Relaxed structures from a DFT study of interstitial F next to interstitial H in HfO2 (P21/c)

They can include metastable forms and reference structures, such as a clean host or a free molecule. Learned potentials proposed many of the starting structures, and made any amorphous part.

A periodic cell (FHHf48O96, charge -2), relaxed in HSE06:
146
Lattice="-4.2489 10.3633 -5.2169 4.2489 10.3633 5.2169 11.0918 -5.1816 -5.2374" pbc="T T T"
Hf 7.787 5.407 -8.968
O 6.167 6.508 -7.955
O 6.652 3.847 -7.725
O 6.664 9.033 -7.735
O 8.485 0.874 -7.06
O 8.479 11.238 -7.069
O 8.483 6.033 -7.012
O 3.372 6.074 -7.049
Hf 5.092 4.972 -6.769
Hf 5.079 10.132 -6.756
Hf 7.311 2.371 -6.328
Hf 7.306 7.547 -6.314
Hf 2.163 7.567 -6.31
O -1.111 8.509 -6.079
O 8.999 -1.7 -6.026
O 3.895 3.505 -6.027
O 9.022 3.459 -6.027
O 3.879 8.644 -6.024
O 8.801 8.84 -5.834
O 5.757 1.26 -5.354
O 10.853 1.273 -5.366
O 5.738 11.614 -5.362
O 10.865 11.558 -5.362
O 10.794 -3.899 -5.341
O 0.637 6.404 -5.33
O 5.735 6.433 -5.343
O 10.827 6.436 -5.345
O 0.595 11.628 -5.331
O 6.205 3.912 -5.105
O 1.106 9.099 -5.09
O 6.162 9.09 -5.112
O 8.054 12.041 -4.476
O 8.062 1.707 -4.439
O 2.931 6.872 -4.425
O 8.048 6.862 -4.433
O 2.941 12.077 -4.435
Hf 9.798 -2.382 -4.151
Hf 9.767 2.81 -4.151
O -2.326 12.378 -4.152
Hf 4.653 13.176 -4.164
Hf 9.751 13.15 -4.154
Hf 4.631 2.785 -4.146
Hf -0.452 7.963 -4.144
Hf 4.638 7.972 -4.138
Hf 9.733 7.995 -4.132
Hf -0.483 13.211 -3.973
Hf 6.883 0.217 -3.693
Hf 11.997 0.244 -3.736
Hf 1.757 5.366 -3.691
Hf 6.856 5.384 -3.698
Hf 11.989 5.408 -3.713
Hf 1.771 10.567 -3.722
Hf 6.874 10.562 -3.731
Hf 11.978 10.571 -3.729
Hf 6.87 15.772 -3.707
O 3.53 14.711 -3.456
O 8.581 -0.895 -3.407
O 3.453 4.258 -3.383
O 8.577 4.299 -3.415
O -1.624 9.46 -3.386
O 3.481 9.475 -3.41
O 8.571 14.65 -3.422
O 8.545 9.434 -3.333
O 10.411 1.336 -2.754
O 5.314 11.694 -2.758
O 5.361 1.341 -2.746
O 0.194 6.486 -2.735
O 5.302 6.51 -2.73
O 10.415 6.515 -2.728
O 0.26 11.607 -2.742
O 10.422 11.688 -2.749
O 5.315 16.9 -2.727
O 5.738 -1.294 -2.477
O 0.671 3.805 -2.477
O 5.776 3.851 -2.496
O 10.895 3.851 -2.522
O 0.685 8.998 -2.496
O 5.787 9.029 -2.502
O 10.888 9.033 -2.505
O 5.791 14.224 -2.52
O 0.905 14.289 -2.537
O 2.764 1.28 -2.194
H -0.922 13.286 -2.04
O 7.652 11.284 -1.906
O 7.632 0.876 -1.811
O 2.502 6.046 -1.802
O 7.621 6.068 -1.818
O 12.733 6.067 -1.83
O 2.521 11.249 -1.816
O 2.526 16.418 -1.821
Hf -0.919 15.215 -1.567
Hf 4.113 -0.17 -1.53
Hf -0.883 4.948 -1.523
Hf 4.212 4.938 -1.492
Hf 9.332 4.964 -1.535
Hf -0.883 10.139 -1.518
Hf 4.211 10.152 -1.535
Hf 9.326 10.153 -1.526
Hf 4.206 15.318 -1.534
Hf 6.412 2.372 -1.088
Hf 11.561 2.356 -1.126
Hf 1.337 7.56 -1.095
Hf 6.437 7.568 -1.09
Hf 11.554 7.556 -1.089
Hf 6.452 12.742 -1.148
Hf 1.278 12.752 -1.119
Hf 1.321 17.9 -1.098
Hf 1.418 2.319 -1.03
O 8.152 3.46 -0.825
O 13.242 3.47 -0.831
O 3.051 8.649 -0.811
O 8.132 8.693 -0.769
O 3.043 13.822 -0.8
O 3.035 3.494 -0.715
F 1.937 0.211 -0.396
O 9.978 6.445 -0.121
O 4.872 6.454 -0.125
O 4.878 11.637 -0.135
O 5.375 3.935 0.097
O 10.466 3.928 0.089
O 0.222 3.959 0.104
O 0.24 9.12 0.111
O 5.348 9.12 0.1
O 10.46 9.106 0.12
O 0.216 14.236 0.112
O 5.36 14.263 0.115
O 0.16 19.404 0.136
O 7.267 11.986 0.586
O 7.198 6.925 0.782
O 12.299 6.9 0.783
O 2.037 6.985 0.809
O 2.066 12.075 0.781
O 2.068 17.253 0.8
Hf 3.797 8.004 1.098
Hf 8.888 8.013 1.103
Hf 3.781 13.158 1.084
Hf 6.018 5.408 1.498
Hf 6.017 10.643 1.472
O 2.73 4.555 1.694
O 2.622 9.51 1.812
O 7.67 9.481 1.833
O 2.606 14.657 1.804
O 4.474 6.555 2.491
O 4.467 11.664 2.503
O 4.943 9.054 2.734
Hf 3.369 10.148 3.713

A periodic cell (FHHf48O96, charge -1, net moment 1 μB), relaxed in HSE06:
146
Lattice="-4.2489 10.3633 -5.2169 4.2489 10.3633 5.2169 11.0918 -5.1816 -5.2374" pbc="T T T"
Hf 7.763 5.346 -8.93
O 6.174 6.504 -7.955
O 6.657 3.852 -7.744
O 6.672 9.009 -7.734
O 8.492 0.87 -7.043
O 8.465 5.997 -7.001
O 3.362 6.078 -7.044
O 8.46 11.248 -7.015
Hf 5.079 4.977 -6.769
Hf 5.092 10.127 -6.761
Hf 7.314 2.372 -6.322
Hf 7.302 7.528 -6.304
Hf 2.164 7.576 -6.311
O -1.132 8.539 -6.079
O 9.016 -1.713 -6.036
O 3.898 3.495 -6.045
O 9.028 3.457 -6.02
O 3.898 8.641 -6.024
O 9.023 8.623 -6.041
O 5.755 1.249 -5.365
O 10.855 1.278 -5.358
F -2.156 10.706 -5.424
O 10.847 -3.901 -5.348
O 0.632 6.419 -5.335
O 5.73 6.426 -5.337
O 10.854 6.438 -5.332
O 0.617 11.634 -5.347
O 5.739 11.6 -5.349
O 10.849 11.61 -5.339
O 6.212 3.912 -5.132
O 1.098 9.113 -5.089
O 6.217 9.084 -5.126
O 8.054 1.712 -4.434
O 2.933 6.887 -4.424
O 8.041 6.899 -4.417
O 2.938 12.065 -4.442
O 8.037 12.082 -4.444
Hf 9.782 -2.388 -4.159
Hf 4.641 2.788 -4.163
Hf 4.634 13.175 -4.158
Hf 9.749 13.163 -4.151
Hf 9.761 2.812 -4.149
Hf -0.448 7.968 -4.14
Hf 4.642 7.984 -4.143
Hf 9.765 7.981 -4.144
O -2.374 12.479 -4.054
Hf -0.305 13.318 -4.137
Hf 6.881 0.202 -3.706
Hf 11.984 0.264 -3.708
Hf 1.771 5.381 -3.7
Hf 6.861 5.381 -3.707
Hf 11.993 5.397 -3.7
Hf 1.745 10.588 -3.707
Hf 6.868 10.573 -3.73
Hf 11.992 10.578 -3.711
Hf 6.862 15.772 -3.705
H -2.647 13.272 -3.566
O 8.597 -0.894 -3.423
O 3.458 4.264 -3.395
O 8.59 4.318 -3.432
O 3.47 9.486 -3.418
O 8.593 9.488 -3.44
O 3.465 14.659 -3.421
O 8.577 14.674 -3.426
O -1.635 9.431 -3.347
O 5.356 1.333 -2.762
O 10.411 1.34 -2.739
O 0.205 6.498 -2.729
O 5.302 6.511 -2.733
O 10.423 6.519 -2.729
O 0.202 11.712 -2.715
O 5.306 11.701 -2.75
O 10.429 11.699 -2.742
O 5.296 16.895 -2.73
O 5.743 -1.303 -2.483
O 0.688 3.807 -2.474
O 5.787 3.845 -2.541
O 10.898 3.856 -2.517
O 0.687 9.024 -2.49
O 5.786 9.029 -2.519
O 10.896 9.032 -2.502
O 5.778 14.232 -2.521
O 0.715 14.231 -2.449
O 2.726 1.236 -2.179
O 7.635 11.255 -1.89
O 7.648 0.848 -1.831
O 2.512 6.048 -1.81
O 7.614 6.047 -1.82
O 12.736 6.059 -1.82
O 2.515 11.245 -1.818
O 2.483 16.398 -1.814
Hf 4.129 -0.166 -1.537
Hf -0.879 4.958 -1.513
Hf 4.238 4.963 -1.514
Hf 9.329 4.967 -1.536
Hf -0.879 10.142 -1.507
Hf 4.218 10.148 -1.545
Hf 9.329 10.152 -1.546
Hf -0.911 15.343 -1.504
Hf 4.198 15.327 -1.541
Hf 1.387 2.338 -1.086
Hf 6.447 2.354 -1.13
Hf 11.535 2.387 -1.097
Hf 1.34 7.558 -1.092
Hf 6.439 7.555 -1.097
Hf 11.55 7.558 -1.091
Hf 1.327 12.73 -1.078
Hf 6.446 12.744 -1.148
Hf 1.335 17.917 -1.097
O 8.202 3.421 -0.851
O 13.249 3.472 -0.824
O 3.042 8.658 -0.804
O 8.146 8.665 -0.809
O 3.046 13.824 -0.79
O 3.058 3.485 -0.728
O 9.977 6.44 -0.121
O 4.864 6.472 -0.133
O 4.871 11.638 -0.137
O 5.546 3.914 0.014
O 10.468 3.932 0.1
O 0.239 3.96 0.111
O 0.248 9.113 0.119
O 5.351 9.12 0.084
O 10.457 9.096 0.112
O 0.236 14.281 0.132
O 5.361 14.275 0.111
O 0.184 19.429 0.124
O 7.254 12.008 0.6
O 2.073 6.932 0.805
O 7.167 6.911 0.788
O 12.3 6.899 0.782
O 2.082 12.075 0.807
O 2.07 17.262 0.798
Hf 3.804 8.005 1.085
Hf 8.872 7.998 1.09
Hf 3.795 13.168 1.088
Hf 5.959 5.387 1.505
Hf 6.02 10.634 1.457
O 2.624 9.499 1.816
O 7.681 9.484 1.812
O 2.627 14.672 1.811
O 2.585 4.371 1.857
O 4.418 6.545 2.511
O 4.467 11.673 2.503
O 4.954 9.057 2.73
Hf 3.365 10.146 3.708

A periodic cell (FHHf48O96, charge +1, net moment 1 μB), relaxed in HSE06:
146
Lattice="-4.2489 10.3633 -5.2169 4.2489 10.3633 5.2169 11.0918 -5.1816 -5.2374" pbc="T T T"
Hf 7.732 5.34 -8.948
O 6.161 6.502 -7.948
O 6.664 3.858 -7.752
O 6.694 9.008 -7.751
O 8.472 0.868 -7.044
O 8.448 5.995 -7.007
O 3.358 6.051 -7.031
O 8.474 11.242 -7.037
Hf 5.078 4.97 -6.761
Hf 5.098 10.135 -6.756
Hf 7.304 2.378 -6.324
Hf 7.297 7.529 -6.299
Hf 2.187 7.559 -6.31
O -1.136 8.555 -6.078
O 9.029 8.622 -6.058
O 9.02 -1.715 -6.033
O 9.035 3.445 -6.048
O 3.903 3.461 -6.02
O 3.911 8.634 -6.036
O 5.745 1.257 -5.351
O 10.83 -3.894 -5.331
O 10.85 1.262 -5.349
O 0.633 6.428 -5.329
O 5.727 6.429 -5.33
O 10.858 6.436 -5.345
O 5.729 11.613 -5.343
O 10.85 11.613 -5.347
O 0.59 11.65 -5.341
O 6.22 3.92 -5.123
O 1.103 9.129 -5.118
O 6.221 9.098 -5.129
O 8.052 1.721 -4.436
O 2.929 6.9 -4.418
O 8.041 6.905 -4.416
O 2.912 12.094 -4.424
O 8.035 12.079 -4.437
Hf 9.763 2.813 -4.152
Hf 9.744 13.16 -4.153
Hf 9.754 -2.393 -4.146
Hf 4.674 2.803 -4.14
Hf -0.456 7.979 -4.146
Hf 4.65 7.981 -4.147
Hf 9.764 7.987 -4.149
O -2.373 12.441 -4.06
Hf -0.329 13.233 -4.105
Hf 4.644 13.169 -4.148
Hf 6.892 0.215 -3.713
Hf 11.983 0.258 -3.713
Hf 1.765 5.394 -3.698
Hf 6.869 5.392 -3.702
Hf 11.988 5.393 -3.707
Hf 1.751 10.576 -3.702
Hf 6.866 10.574 -3.713
Hf 11.98 10.582 -3.716
Hf 6.863 15.764 -3.706
H -2.672 13.2 -3.542
O 8.603 -0.875 -3.418
O 3.464 4.281 -3.397
O 8.589 4.314 -3.43
O -1.618 9.516 -3.425
O 3.471 9.497 -3.432
O 8.59 9.496 -3.433
O 3.485 14.685 -3.421
O 8.578 14.668 -3.419
O 5.363 1.328 -2.743
O 10.419 1.336 -2.739
O 0.193 6.511 -2.728
O 5.295 6.507 -2.726
O 10.422 6.519 -2.737
O 0.186 11.716 -2.726
O 5.298 11.701 -2.736
O 10.415 11.704 -2.739
O 5.303 16.89 -2.728
O 5.757 -1.312 -2.489
O 0.665 3.829 -2.485
O 5.782 3.844 -2.505
O 10.899 3.853 -2.515
O 0.671 9.031 -2.506
O 5.781 9.023 -2.522
O 10.896 9.034 -2.512
O 0.695 14.225 -2.501
O 5.784 14.212 -2.504
O 2.776 1.311 -2.264
O 7.638 0.86 -1.811
O 2.493 6.04 -1.803
O 7.613 6.05 -1.816
O 12.735 6.061 -1.823
O 2.493 11.231 -1.814
O 7.609 11.242 -1.827
O 2.493 16.396 -1.799
Hf 4.206 10.142 -1.556
Hf 4.208 -0.218 -1.542
Hf -0.909 4.978 -1.524
Hf 4.21 4.965 -1.527
Hf 9.334 4.972 -1.538
Hf -0.9 10.149 -1.515
Hf 9.328 10.154 -1.54
Hf -0.903 15.341 -1.511
Hf 4.219 15.33 -1.525
Hf 1.3 2.434 -1.063
Hf 6.462 2.363 -1.114
Hf 11.541 2.383 -1.098
Hf 1.319 7.565 -1.098
Hf 6.438 7.553 -1.107
Hf 11.548 7.562 -1.101
Hf 1.333 12.737 -1.072
Hf 6.436 12.753 -1.117
Hf 1.334 17.924 -1.09
O 8.164 3.456 -0.824
O 13.254 3.467 -0.826
O 3.039 8.64 -0.818
O 8.144 8.662 -0.804
O 3.055 13.817 -0.798
O 3.035 3.466 -0.722
F 2.09 0.451 -0.448
O 4.869 6.441 -0.118
O 9.978 6.445 -0.125
O 4.878 11.614 -0.125
O 0.251 3.939 0.097
O 5.388 3.948 0.104
O 10.46 3.928 0.101
O 0.243 9.108 0.112
O 5.339 9.093 0.072
O 10.462 9.107 0.108
O 0.243 14.285 0.112
O 5.36 14.273 0.118
O 0.198 19.442 0.11
O 2.062 6.926 0.802
O 7.182 6.917 0.791
O 12.285 6.905 0.792
O 7.227 12.025 0.761
O 2.081 12.077 0.805
O 2.059 17.286 0.81
Hf 3.78 7.983 1.076
Hf 8.893 8.002 1.081
Hf 3.786 13.169 1.09
Hf 5.952 10.548 1.438
Hf 6.03 5.428 1.523
O 2.646 4.366 1.806
O 2.632 9.504 1.808
O 7.677 9.482 1.831
O 2.618 14.681 1.799
O 4.449 6.539 2.5
O 4.489 11.676 2.521
O 4.956 9.058 2.717
Hf 3.354 10.153 3.704

A periodic cell (FHHf48O96), relaxed in HSE06:
146
Lattice="-4.2489 10.3633 -5.2169 4.2489 10.3633 5.2169 11.0918 -5.1816 -5.2374" pbc="T T T"
Hf 7.756 5.332 -8.924
O 6.173 6.505 -7.955
O 6.702 9.01 -7.752
O 6.653 3.849 -7.738
O 8.491 0.871 -7.045
O 8.461 5.986 -6.995
O 3.362 6.077 -7.045
O 8.476 11.24 -7.04
Hf 5.077 4.977 -6.765
Hf 5.1 10.129 -6.765
Hf 7.309 2.368 -6.318
Hf 7.304 7.524 -6.306
Hf 2.17 7.58 -6.316
O -1.136 8.54 -6.082
O 9.037 8.617 -6.069
O 9.022 -1.714 -6.038
O 3.9 3.493 -6.042
O 9.022 3.452 -6.008
O 3.902 8.646 -6.028
O 10.858 -3.905 -5.352
O 5.752 1.247 -5.361
O 10.861 1.275 -5.356
F -2.11 10.724 -5.388
O 5.732 11.611 -5.356
O 0.637 6.425 -5.335
O 5.73 6.428 -5.335
O 10.863 6.435 -5.342
O 10.851 11.609 -5.348
O 0.6 11.663 -5.335
O 6.209 3.911 -5.114
O 1.092 9.128 -5.096
O 6.221 9.089 -5.14
O 8.04 12.076 -4.458
O 8.054 1.707 -4.429
O 2.932 6.895 -4.423
O 8.044 6.898 -4.421
O 2.921 12.087 -4.43
Hf 9.78 -2.388 -4.163
Hf 4.64 2.784 -4.159
Hf 9.769 7.981 -4.155
Hf 4.645 13.173 -4.156
Hf 9.747 13.161 -4.152
Hf 9.759 2.81 -4.145
Hf -0.45 7.969 -4.141
Hf 4.647 7.982 -4.149
Hf -0.337 13.233 -4.099
O -2.391 12.48 -4.027
Hf 6.881 0.205 -3.703
Hf 11.992 0.266 -3.729
Hf 1.768 5.386 -3.704
Hf 6.861 5.385 -3.701
Hf 11.993 5.396 -3.706
Hf 1.754 10.573 -3.704
Hf 6.872 10.572 -3.736
Hf 11.993 10.579 -3.714
Hf 6.867 15.773 -3.71
H -2.71 13.255 -3.551
O 8.596 9.486 -3.452
O 8.602 -0.891 -3.416
O 3.459 4.266 -3.395
O 8.582 4.311 -3.42
O 3.475 9.494 -3.427
O 3.48 14.681 -3.426
O 8.577 14.67 -3.427
O -1.643 9.416 -3.334
O 5.304 11.698 -2.754
O 5.357 1.337 -2.748
O 10.424 1.332 -2.745
O 0.205 6.502 -2.731
O 5.295 6.51 -2.729
O 10.421 6.517 -2.737
O 0.18 11.703 -2.729
O 10.429 11.698 -2.746
O 5.301 16.898 -2.732
O 5.747 -1.299 -2.487
O 0.687 3.809 -2.481
O 5.781 3.85 -2.497
O 10.895 3.854 -2.517
O 0.689 9.029 -2.492
O 5.788 9.028 -2.526
O 10.899 9.03 -2.513
O 0.694 14.22 -2.5
O 5.779 14.228 -2.525
O 2.71 1.224 -2.179
O 7.638 11.255 -1.899
O 7.644 0.865 -1.816
O 2.505 6.041 -1.807
O 7.612 6.057 -1.816
O 12.736 6.059 -1.827
O 2.499 11.235 -1.815
O 2.495 16.395 -1.807
Hf 9.331 10.152 -1.554
Hf 4.118 -0.166 -1.54
Hf -0.882 4.961 -1.519
Hf 4.217 4.958 -1.522
Hf 9.332 4.975 -1.537
Hf -0.89 10.126 -1.498
Hf 4.22 10.15 -1.548
Hf -0.9 15.346 -1.513
Hf 4.222 15.329 -1.53
Hf 6.452 12.74 -1.151
Hf 1.371 2.342 -1.103
Hf 6.455 2.36 -1.119
Hf 11.545 2.384 -1.107
Hf 1.339 7.564 -1.095
Hf 6.438 7.565 -1.104
Hf 11.555 7.559 -1.099
Hf 1.336 12.735 -1.074
Hf 1.333 17.925 -1.092
O 8.16 3.459 -0.825
O 13.253 3.469 -0.829
O 3.051 8.651 -0.814
O 8.148 8.668 -0.812
O 3.049 13.825 -0.802
O 3.049 3.461 -0.722
O 4.875 6.447 -0.12
O 9.983 6.445 -0.125
O 4.872 11.636 -0.143
O 10.462 3.929 0.092
O 0.245 3.958 0.105
O 5.39 3.951 0.111
O 0.246 9.107 0.118
O 5.355 9.114 0.079
O 10.468 9.102 0.107
O 0.246 14.283 0.113
O 5.361 14.279 0.107
O 0.19 19.427 0.122
O 7.255 12.007 0.601
O 2.078 6.936 0.801
O 7.188 6.919 0.788
O 12.304 6.899 0.777
O 2.081 12.08 0.801
O 2.071 17.261 0.794
Hf 3.806 8.008 1.081
Hf 8.898 8.013 1.087
Hf 3.795 13.169 1.084
Hf 6.032 5.432 1.519
Hf 6.019 10.631 1.452
O 2.665 4.395 1.795
O 2.625 9.499 1.808
O 7.686 9.484 1.811
O 2.629 14.674 1.806
O 4.454 6.542 2.498
O 4.462 11.676 2.495
O 4.953 9.06 2.727
Hf 3.362 10.147 3.702

A periodic cell (FHHf48O96, charge -1, net moment 1 μB), relaxed in HSE06:
146
Lattice="-4.2489 10.3633 -5.2169 4.2489 10.3633 5.2169 11.0918 -5.1816 -5.2374" pbc="T T T"
Hf 7.788 5.396 -8.978
O 6.165 6.506 -7.953
O 6.647 3.846 -7.727
O 6.667 9.026 -7.739
O 8.485 0.869 -7.049
O 8.471 6.009 -7.017
O 3.361 6.072 -7.044
O 8.473 11.232 -7.03
Hf 5.081 4.965 -6.768
Hf 5.083 10.136 -6.763
Hf 7.307 2.371 -6.325
Hf 7.272 7.518 -6.338
Hf 2.167 7.574 -6.31
O -1.089 8.497 -6.091
O 9.005 -1.705 -6.032
O 3.896 3.491 -6.037
O 9.026 3.452 -6.031
O 3.895 8.643 -6.025
O 8.969 8.676 -6.026
O 5.753 1.249 -5.363
O 10.857 1.271 -5.358
O 5.729 11.611 -5.353
O 10.861 11.603 -5.352
O 10.793 -3.901 -5.343
O 0.641 6.409 -5.327
O 5.727 6.425 -5.343
O 10.849 6.443 -5.348
O 0.584 11.635 -5.33
O 6.203 3.908 -5.105
O 1.111 9.111 -5.089
O 6.209 9.084 -5.133
O 8.039 12.065 -4.461
O 8.057 1.712 -4.435
O 2.934 6.885 -4.421
O 8.043 6.886 -4.442
O 2.93 12.075 -4.431
Hf 9.794 -2.382 -4.157
Hf 9.765 2.805 -4.151
O -2.322 12.365 -4.178
Hf 4.644 13.172 -4.157
Hf 4.632 2.78 -4.148
Hf -0.44 7.965 -4.139
Hf 4.643 7.978 -4.143
Hf 9.763 7.971 -4.138
Hf 9.744 13.163 -4.143
Hf -0.487 13.205 -4.042
Hf 6.882 0.212 -3.701
Hf 11.997 0.23 -3.726
Hf 1.766 5.373 -3.691
Hf 6.862 5.385 -3.702
Hf 11.993 5.397 -3.703
Hf 1.759 10.572 -3.71
Hf 6.87 10.567 -3.737
Hf 11.991 10.576 -3.715
Hf 6.864 15.776 -3.706
O 8.588 -0.887 -3.413
O 3.461 4.264 -3.391
O 8.581 4.305 -3.421
O -1.611 9.469 -3.394
O 3.481 9.484 -3.415
O 8.585 9.47 -3.436
O 3.483 14.678 -3.425
O 8.565 14.663 -3.423
O 5.307 11.695 -2.752
O 5.362 1.337 -2.747
O 10.421 1.335 -2.746
O 0.201 6.494 -2.728
O 5.301 6.512 -2.729
O 10.415 6.514 -2.734
O 0.237 11.658 -2.72
O 10.424 11.689 -2.749
O 5.298 16.896 -2.727
O 5.742 -1.299 -2.484
O 0.678 3.807 -2.477
O 5.779 3.85 -2.491
O 10.892 3.853 -2.518
O 0.689 9.011 -2.489
O 5.793 9.026 -2.516
O 10.893 9.026 -2.508
O 0.736 14.235 -2.487
O 5.777 14.226 -2.522
O 2.768 1.282 -2.198
H -1.316 13.122 -2.046
O 7.642 11.257 -1.905
O 7.633 0.875 -1.812
O 2.508 6.048 -1.803
O 7.617 6.063 -1.822
O 12.728 6.056 -1.822
O 2.522 11.239 -1.809
O 2.49 16.385 -1.799
Hf 4.12 -0.167 -1.541
Hf 4.219 4.948 -1.501
Hf -0.879 4.952 -1.517
Hf 9.327 4.965 -1.535
Hf -0.885 10.132 -1.515
Hf 4.223 10.145 -1.539
Hf 9.329 10.15 -1.546
Hf 4.214 15.325 -1.526
Hf -0.876 15.363 -1.533
Hf 6.45 12.737 -1.151
Hf 6.42 2.367 -1.093
Hf 11.546 2.374 -1.112
Hf 1.338 7.557 -1.087
Hf 6.435 7.56 -1.094
Hf 11.555 7.557 -1.087
Hf 1.336 12.735 -1.083
Hf 1.346 17.932 -1.088
Hf 1.407 2.312 -1.045
O 8.147 3.463 -0.818
O 13.241 3.468 -0.83
O 3.052 8.649 -0.807
O 8.14 8.671 -0.8
O 3.053 13.82 -0.792
O 3.035 3.498 -0.727
F 1.934 0.191 -0.414
O 4.869 6.448 -0.114
O 9.975 6.441 -0.121
O 4.875 11.636 -0.133
O 5.371 3.934 0.115
O 10.458 3.926 0.093
O 0.227 3.959 0.104
O 0.241 9.118 0.115
O 5.354 9.117 0.09
O 10.456 9.102 0.113
O 0.223 14.273 0.114
O 5.365 14.267 0.114
O 0.157 19.409 0.136
O 7.264 11.988 0.583
O 7.185 6.905 0.792
O 12.293 6.907 0.789
O 2.05 6.963 0.817
O 2.076 12.08 0.806
O 2.068 17.272 0.808
Hf 3.798 8.008 1.089
Hf 8.887 8.008 1.094
Hf 3.8 13.163 1.099
Hf 6.011 5.398 1.515
Hf 6.021 10.641 1.467
O 2.715 4.514 1.749
O 2.624 9.506 1.812
O 7.673 9.478 1.822
O 2.618 14.667 1.804
O 4.46 6.548 2.508
O 4.472 11.663 2.507
O 4.946 9.049 2.727
Hf 3.367 10.145 3.714

A periodic cell (FHHf48O96, charge -2), relaxed in HSE06:
146
Lattice="-4.2489 10.3633 -5.2169 4.2489 10.3633 5.2169 11.0918 -5.1816 -5.2374" pbc="T T T"
Hf 7.768 5.352 -8.934
O 6.175 6.504 -7.955
O 6.659 3.854 -7.745
O 6.653 9.008 -7.726
O 8.491 0.87 -7.044
O 8.468 6.002 -7.004
O 3.366 6.082 -7.046
O 8.45 11.249 -7.006
Hf 5.082 4.979 -6.77
Hf 5.087 10.124 -6.76
Hf 7.316 2.376 -6.323
Hf 7.303 7.53 -6.302
Hf 2.16 7.573 -6.308
O -1.128 8.536 -6.08
O 9.014 -1.712 -6.037
O 3.895 3.506 -6.04
O 9.031 3.459 -6.026
O 3.896 8.638 -6.02
O 9.017 8.629 -6.028
O 5.759 1.25 -5.37
O 10.852 1.281 -5.36
O 10.836 -3.905 -5.347
O 0.631 6.418 -5.336
O 5.73 6.424 -5.338
O 10.848 6.442 -5.331
O 0.618 11.618 -5.348
O 5.746 11.59 -5.348
O 10.848 11.609 -5.336
O 6.213 3.913 -5.139
O 1.102 9.104 -5.085
O 6.216 9.079 -5.119
O 2.953 12.044 -4.455
O 8.055 1.714 -4.438
O 2.937 6.88 -4.423
O 8.04 6.901 -4.417
O 8.038 12.085 -4.442
Hf 9.785 -2.388 -4.159
Hf 4.637 2.803 -4.152
Hf 9.763 2.815 -4.153
Hf 4.626 13.18 -4.163
Hf 9.749 13.164 -4.153
Hf -0.289 13.384 -4.187
Hf -0.444 7.964 -4.142
Hf 4.643 7.984 -4.135
Hf 9.762 7.984 -4.142
O -2.373 12.471 -4.069
Hf 6.881 0.2 -3.712
Hf 11.978 0.262 -3.701
Hf 1.785 5.372 -3.688
Hf 6.855 5.378 -3.702
Hf 11.994 5.401 -3.702
Hf 1.739 10.596 -3.709
Hf 6.866 10.576 -3.728
Hf 11.99 10.579 -3.714
Hf 6.86 15.773 -3.703
H -2.605 13.274 -3.568
O 8.595 -0.899 -3.43
O 3.449 4.251 -3.378
O 8.596 4.323 -3.441
O -1.632 9.435 -3.354
O 3.466 9.477 -3.411
O 8.592 9.492 -3.436
O 3.456 14.644 -3.42
O 8.578 14.674 -3.424
O 5.352 1.33 -2.774
O 5.309 11.707 -2.75
O 10.404 1.343 -2.739
O 0.206 6.494 -2.728
O 5.316 6.522 -2.731
O 10.428 6.522 -2.729
O 0.212 11.712 -2.711
O 10.431 11.703 -2.744
O 5.296 16.895 -2.73
O 5.798 3.851 -2.555
O 5.743 -1.305 -2.482
O 0.683 3.804 -2.472
O 10.903 3.857 -2.519
O 0.686 9.019 -2.49
O 5.788 9.043 -2.518
O 10.896 9.036 -2.5
O 5.779 14.239 -2.52
O 0.718 14.236 -2.436
O 2.727 1.227 -2.181
O 7.639 11.265 -1.891
O 7.653 0.836 -1.848
O 2.514 6.05 -1.796
O 7.631 6.048 -1.828
O 12.736 6.061 -1.82
O 2.527 11.259 -1.825
O 2.467 16.398 -1.821
Hf 4.177 15.329 -1.554
Hf 4.133 -0.168 -1.538
Hf -0.878 4.957 -1.514
Hf 9.331 4.96 -1.538
Hf -0.872 10.15 -1.515
Hf 4.218 10.152 -1.544
Hf 9.331 10.159 -1.544
Hf -0.912 15.342 -1.514
Hf 4.256 4.97 -1.442
Hf 1.39 2.33 -1.082
Hf 6.443 2.343 -1.139
Hf 11.53 2.387 -1.096
Hf 1.343 7.555 -1.089
Hf 6.451 7.555 -1.104
Hf 11.548 7.559 -1.089
Hf 1.318 12.73 -1.089
Hf 6.442 12.752 -1.147
Hf 1.335 17.912 -1.103
O 8.24 3.391 -0.873
O 13.247 3.472 -0.825
O 3.032 8.672 -0.797
O 8.152 8.677 -0.809
O 3.041 13.828 -0.786
O 3.059 3.452 -0.75
F 2.07 0.328 -0.224
O 9.979 6.437 -0.122
O 4.881 6.546 -0.145
O 4.869 11.65 -0.139
O 5.667 3.894 -0.027
O 10.478 3.933 0.105
O 0.234 3.961 0.11
O 0.247 9.119 0.118
O 5.351 9.142 0.081
O 10.459 9.093 0.111
O 0.231 14.283 0.134
O 5.359 14.277 0.113
O 0.181 19.428 0.124
O 7.255 12.01 0.597
O 2.07 6.931 0.811
O 7.17 6.909 0.777
O 12.301 6.897 0.781
O 2.081 12.075 0.804
O 2.069 17.261 0.798
Hf 3.807 8.007 1.084
Hf 8.859 7.991 1.087
Hf 3.794 13.17 1.085
Hf 5.902 5.364 1.475
Hf 6.022 10.637 1.453
O 2.622 9.503 1.818
O 7.68 9.482 1.809
O 2.623 14.672 1.812
O 2.527 4.337 1.89
O 4.388 6.556 2.522
O 4.465 11.671 2.501
O 4.956 9.058 2.727
Hf 3.365 10.145 3.706
